Relaxed surfaces of Y5As4S (Immm)

Miller indices refer to the conventional cell with roughly a = 4.1 Å, b = 5.8 Å, c = 20.4 Å. A slab's termination, or an adsorbate's site, needn't be the most stable one. Unless it was free, the lattice is the bulk crystal's, which may come from another functional.

A (010) slab (16 As, 4 S and 20 Y atoms), relaxed in r2SCAN:
40
Lattice="4.084 0 0 0 20.3929 0 0 0 23.9457" pbc="T T F"
As 2.042 2.034 7.546
As 2.042 6.179 7.529
As 2.042 14.214 7.529
As 2.042 18.359 7.546
Y 0 4.086 7.735
S 2.042 10.196 7.695
Y 0 16.306 7.735
Y 0 0 7.761
Y 0 8.138 7.826
Y 0 12.255 7.826
S 0 0 10.507
Y 2.042 2.056 10.48
As 0 4.058 10.533
Y 2.042 6.111 10.528
Y 2.042 14.282 10.528
As 0 16.335 10.533
Y 2.042 18.337 10.48
As 0 8.176 10.59
Y 2.042 10.196 10.585
As 0 12.217 10.59
Y 0 0 13.361
As 2.042 2.021 13.356
Y 0 4.085 13.417
As 2.042 6.139 13.413
S 2.042 10.196 13.439
As 2.042 14.254 13.413
Y 0 16.308 13.417
As 2.042 18.372 13.356
Y 0 8.14 13.466
Y 0 12.253 13.466
Y 2.042 2.058 16.12
Y 2.042 18.335 16.12
Y 2.042 6.11 16.21
Y 2.042 10.196 16.185
Y 2.042 14.283 16.21
S 0 0 16.25
As 0 4.018 16.417
As 0 8.163 16.4
As 0 12.23 16.4
As 0 16.375 16.417

A (105) slab (16 As, 4 S and 20 Y atoms), relaxed in r2SCAN:
40
Lattice="5.7638 0 0 -2.8819 14.4296 0 0 0 24.0017" pbc="T T F"
As 2.882 8.589 7.52
As 0 11.518 7.529
As 0 0.026 7.591
As 2.882 2.913 7.583
Y 2.882 11.535 7.745
S 0 5.724 7.75
Y 2.882 5.754 7.842
Y 0 8.654 7.782
Y 0 14.414 7.776
Y 0 2.854 7.864
Y 2.882 8.649 10.538
Y 0 11.528 10.509
As 2.882 11.545 10.549
Y 2.882 14.407 10.541
As 2.882 0.006 10.581
S 0 2.866 10.591
Y 2.882 2.864 10.559
As 2.882 5.733 10.597
Y 0 5.761 10.599
As 0 8.625 10.565
As 2.882 2.846 13.42
As 2.882 8.656 13.436
As 0 11.548 13.405
Y 2.882 11.52 13.403
Y 0 14.417 13.442
S 2.882 14.415 13.411
Y 0 2.874 13.461
As 0 5.736 13.452
Y 2.882 5.753 13.493
Y 0 8.632 13.463
Y -2.882 14.427 16.138
Y 2.882 2.867 16.225
Y 2.882 8.627 16.22
Y 0 11.527 16.159
Y 0 5.746 16.256
S 2.882 11.557 16.251
As 0 2.826 16.411
As 0 14.368 16.419
As 2.882 5.763 16.473
As 0 8.692 16.482
